Relaxed surfaces of Rh2GeAs (Pmc21)

Miller indices refer to the conventional cell with roughly a = 3.6 Å, b = 6.2 Å, c = 5.6 Å. A slab's termination, or an adsorbate's site, needn't be the most stable one. Unless it was free, the lattice is the bulk crystal's, which may come from another functional.

A (110) slab (6 As, 6 Ge and 12 Rh atoms), relaxed in r2SCAN:
24
Lattice="5.5534 0 0 0 7.1359 0 0 0 22.6055" pbc="T T F"
As 4.529 1.735 7.291
Ge 3.796 5.308 7.389
Rh 2.763 3.188 8.223
Rh 0.002 6.776 8.274
Rh 2.858 0.255 8.429
Rh 5.481 3.816 8.406
Ge 1.034 1.729 9.133
As 1.727 5.279 9.123
As 4.452 0.009 10.346
Ge 3.901 3.552 10.289
Rh 2.774 1.551 11.206
Rh 5.514 5.115 11.233
Rh 5.551 1.996 11.399
Rh 2.737 5.568 11.373
As 1.675 3.538 12.26
Ge 1.124 7.131 12.316
Ge 3.81 1.818 13.473
As 4.503 5.404 13.482
Rh 0.081 3.292 14.177
Rh 2.704 6.867 14.2
Rh 2.779 3.907 14.331
Rh 5.54 0.359 14.383
Ge 1.019 5.375 15.217
As 1.752 1.812 15.314

A (110) slab with O added as an adsorbate (12 As, 12 Ge, 1 O and 24 Rh atoms), relaxed in r2SCAN with the first 24 atoms held:
49
Lattice="5.5534 7.1359 0 -5.5534 7.1359 0 0 0 22.6055" pbc="T T F"
As -1.025 1.735 6.041
As -1.025 8.871 6.041
Ge -1.757 5.308 6.139
Ge 3.796 5.308 6.139
Rh 0.002 6.776 7.024
Rh -2.79 10.324 6.973
Rh 2.763 10.324 6.973
Rh 0.002 13.912 7.024
Rh -0.073 3.816 7.156
Rh -2.695 7.391 7.179
Rh 2.858 7.391 7.179
Rh -0.073 10.952 7.156
Ge 1.034 1.729 7.883
As -3.827 5.279 7.873
As 1.727 5.279 7.873
Ge 1.034 8.865 7.883
Ge -1.652 3.552 9.039
Ge -1.652 10.688 9.039
As -1.102 7.145 9.096
As 4.452 7.145 9.096
Rh -0.04 5.115 9.983
Rh -2.779 8.687 9.956
Rh 2.774 8.687 9.956
Rh -0.04 12.251 9.983
Rh -2.811 5.569 10.125
Rh 2.738 5.569 10.13
Rh -0.003 9.137 10.149
Rh -0.014 1.987 10.215
As 1.683 3.533 11.008
As 1.682 10.672 11.021
Ge -4.42 7.119 11.066
Ge 1.147 7.145 11.095
As -1.062 5.392 12.183
Ge -1.728 8.925 12.21
Ge 3.805 8.915 12.209
As -1.058 12.527 12.239
Rh 0.042 3.282 12.943
Rh -2.842 6.843 12.946
Rh 0.075 10.414 12.934
Rh 2.711 6.865 13.032
Rh 0.009 0.338 13.142
Rh -2.769 3.885 13.097
Rh 2.775 3.873 13.072
Rh -0.017 7.447 13.158
Ge 1.014 12.496 13.976
Ge 1.063 5.371 14.078
As -3.767 8.921 14.061
As 1.741 8.933 14.067
O -0.013 4.247 14.856

A (110) slab with O added as an adsorbate (12 As, 12 Ge, 1 O and 24 Rh atoms), relaxed in r2SCAN with the first 24 atoms held:
49
Lattice="5.5534 7.1359 0 -5.5534 7.1359 0 0 0 22.6055" pbc="T T F"
As -1.025 1.735 6.041
As -1.025 8.871 6.041
Ge -1.757 5.308 6.139
Ge 3.796 5.308 6.139
Rh 0.002 6.776 7.024
Rh -2.79 10.324 6.973
Rh 2.763 10.324 6.973
Rh 0.002 13.912 7.024
Rh -0.073 3.816 7.156
Rh -2.695 7.391 7.179
Rh 2.858 7.391 7.179
Rh -0.073 10.952 7.156
Ge 1.034 1.729 7.883
As -3.827 5.279 7.873
As 1.727 5.279 7.873
Ge 1.034 8.865 7.883
Ge -1.652 3.552 9.039
Ge -1.652 10.688 9.039
As -1.102 7.145 9.096
As 4.452 7.145 9.096
Rh -0.04 5.115 9.983
Rh -2.779 8.687 9.956
Rh 2.774 8.687 9.956
Rh -0.04 12.251 9.983
Rh 0.001 2 10.146
Rh -2.814 5.561 10.138
Rh 2.74 5.57 10.157
Rh -0.01 9.142 10.171
As 1.671 3.542 11.019
As 1.674 10.672 11.048
Ge -4.43 7.13 11.063
Ge 1.129 7.137 11.118
Ge 3.845 8.947 12.147
As -1.039 5.414 12.215
Ge -1.773 8.959 12.199
As -1.067 12.553 12.229
Rh 0.075 3.306 12.937
Rh -2.853 6.865 12.943
Rh 0.058 10.516 12.961
Rh -0.01 0.353 13.142
Rh -2.767 3.884 13.146
Rh 2.768 3.905 13.095
Rh 2.707 6.912 13.063
Rh -0.037 7.425 13.188
Ge 1.02 5.363 14.004
Ge 1.052 12.533 14
As -3.802 8.953 14.089
O 0.576 9.019 14.363
As 2.377 8.953 14.425

A (110) slab with O added as an adsorbate (12 As, 12 Ge, 1 O and 24 Rh atoms), relaxed in r2SCAN with the first 24 atoms held:
49
Lattice="5.5534 7.1359 0 -5.5534 7.1359 0 0 0 22.6055" pbc="T T F"
As -1.025 1.735 6.041
As -1.025 8.871 6.041
Ge -1.757 5.308 6.139
Ge 3.796 5.308 6.139
Rh 0.002 6.776 7.024
Rh -2.79 10.324 6.973
Rh 2.763 10.324 6.973
Rh 0.002 13.912 7.024
Rh -0.073 3.816 7.156
Rh -2.695 7.391 7.179
Rh 2.858 7.391 7.179
Rh -0.073 10.952 7.156
Ge 1.034 1.729 7.883
As -3.827 5.279 7.873
As 1.727 5.279 7.873
Ge 1.034 8.865 7.883
Ge -1.652 3.552 9.039
Ge -1.652 10.688 9.039
As -1.102 7.145 9.096
As 4.452 7.145 9.096
Rh -0.04 5.115 9.983
Rh -2.779 8.687 9.956
Rh 2.774 8.687 9.956
Rh -0.04 12.251 9.983
Rh -0.002 1.99 10.149
Rh -2.813 5.561 10.129
Rh 2.737 5.57 10.129
Rh -0.003 9.144 10.141
As 1.67 3.541 11.02
As 1.682 10.672 11.014
Ge -4.426 7.123 11.074
Ge 1.122 7.137 11.083
As -1.023 5.369 12.249
Ge -1.719 8.913 12.205
Ge 3.825 8.91 12.199
As -1.055 12.499 12.231
Rh 0.083 3.23 12.905
Rh 0.086 10.4 12.931
Rh -2.846 6.837 12.957
Rh 2.712 6.848 12.97
Rh -0.015 0.298 13.15
Rh -2.763 3.866 13.094
Rh 2.789 3.856 13.101
Rh -0.021 7.447 13.14
As -3.803 8.921 14.014
As 1.753 8.885 14.023
Ge 1.03 12.465 13.973
Ge 1.096 5.337 14.128
O 0.443 5.28 15.654

A (110) slab with CO added as an adsorbate (12 As, 1 C, 12 Ge, 1 O and 24 Rh atoms), relaxed in r2SCAN with the first 24 atoms held:
50
Lattice="5.5534 7.1359 0 -5.5534 7.1359 0 0 0 22.6055" pbc="T T F"
As -1.025 1.735 6.041
As -1.025 8.871 6.041
Ge -1.757 5.308 6.139
Ge 3.796 5.308 6.139
Rh 0.002 6.776 7.024
Rh -2.79 10.324 6.973
Rh 2.763 10.324 6.973
Rh 0.002 13.912 7.024
Rh -0.073 3.816 7.156
Rh -2.695 7.391 7.179
Rh 2.858 7.391 7.179
Rh -0.073 10.952 7.156
Ge 1.034 1.729 7.883
As -3.827 5.279 7.873
As 1.727 5.279 7.873
Ge 1.034 8.865 7.883
Ge -1.652 3.552 9.039
Ge -1.652 10.688 9.039
As -1.102 7.145 9.096
As 4.452 7.145 9.096
Rh -0.04 5.115 9.983
Rh -2.779 8.687 9.956
Rh 2.774 8.687 9.956
Rh -0.04 12.251 9.983
Rh -2.825 5.579 10.13
Rh 2.739 5.565 10.125
Rh 0.002 9.133 10.149
Rh -0.004 1.998 10.169
As 1.677 3.542 11.015
As 1.686 10.678 10.999
Ge -4.45 7.142 11.121
Ge 1.129 7.13 11.063
As -1.035 5.408 12.231
Ge -1.725 8.969 12.197
Ge 3.855 8.958 12.194
As -1.028 12.559 12.222
Rh 2.72 6.886 12.94
Rh 0.103 10.444 12.922
Rh 0.113 3.296 12.952
Rh -2.852 6.881 12.958
Rh -2.74 3.893 13.066
Rh 2.803 3.929 13.068
Rh -0.01 7.506 13.129
Rh -0.035 0.39 13.412
Ge 1.039 5.385 13.962
As 1.743 8.961 14.05
Ge 1.089 12.482 13.986
As -3.656 8.977 14.129
C 4.805 7.705 15.157
O 4.432 7.786 16.235

A (110) slab with CO added as an adsorbate (12 As, 1 C, 12 Ge, 1 O and 24 Rh atoms), relaxed in r2SCAN with the first 24 atoms held:
50
Lattice="5.5534 7.1359 0 -5.5534 7.1359 0 0 0 22.6055" pbc="T T F"
As -1.025 1.735 6.041
As -1.025 8.871 6.041
Ge -1.757 5.308 6.139
Ge 3.796 5.308 6.139
Rh 0.002 6.776 7.024
Rh -2.79 10.324 6.973
Rh 2.763 10.324 6.973
Rh 0.002 13.912 7.024
Rh -0.073 3.816 7.156
Rh -2.695 7.391 7.179
Rh 2.858 7.391 7.179
Rh -0.073 10.952 7.156
Ge 1.034 1.729 7.883
As -3.827 5.279 7.873
As 1.727 5.279 7.873
Ge 1.034 8.865 7.883
Ge -1.652 3.552 9.039
Ge -1.652 10.688 9.039
As -1.102 7.145 9.096
As 4.452 7.145 9.096
Rh -0.04 5.115 9.983
Rh -2.779 8.687 9.956
Rh 2.774 8.687 9.956
Rh -0.04 12.251 9.983
Rh -0.001 2 10.14
Rh -2.822 5.578 10.127
Rh 2.74 5.571 10.152
Rh -0.003 9.142 10.189
As 1.67 3.538 11.033
As 1.702 10.679 10.999
Ge -4.422 7.144 11.065
Ge 1.13 7.132 11.078
As -1.055 5.392 12.242
Ge -1.747 8.926 12.175
Ge 3.813 8.972 12.217
As -1.073 12.561 12.189
Rh 0.124 3.283 12.933
Rh -2.837 6.873 12.956
Rh 2.713 6.876 12.967
Rh -0.027 0.344 13.13
Rh -2.832 3.904 13.111
Rh -0.042 10.465 13.133
Rh 0.003 7.497 13.15
Rh 2.84 3.869 13.333
Ge 1.03 5.382 13.994
Ge 1.064 12.57 14.015
As -3.853 8.892 14.112
As 1.794 8.93 14.111
C -1.246 10.652 14.72
O -1.23 10.587 15.883
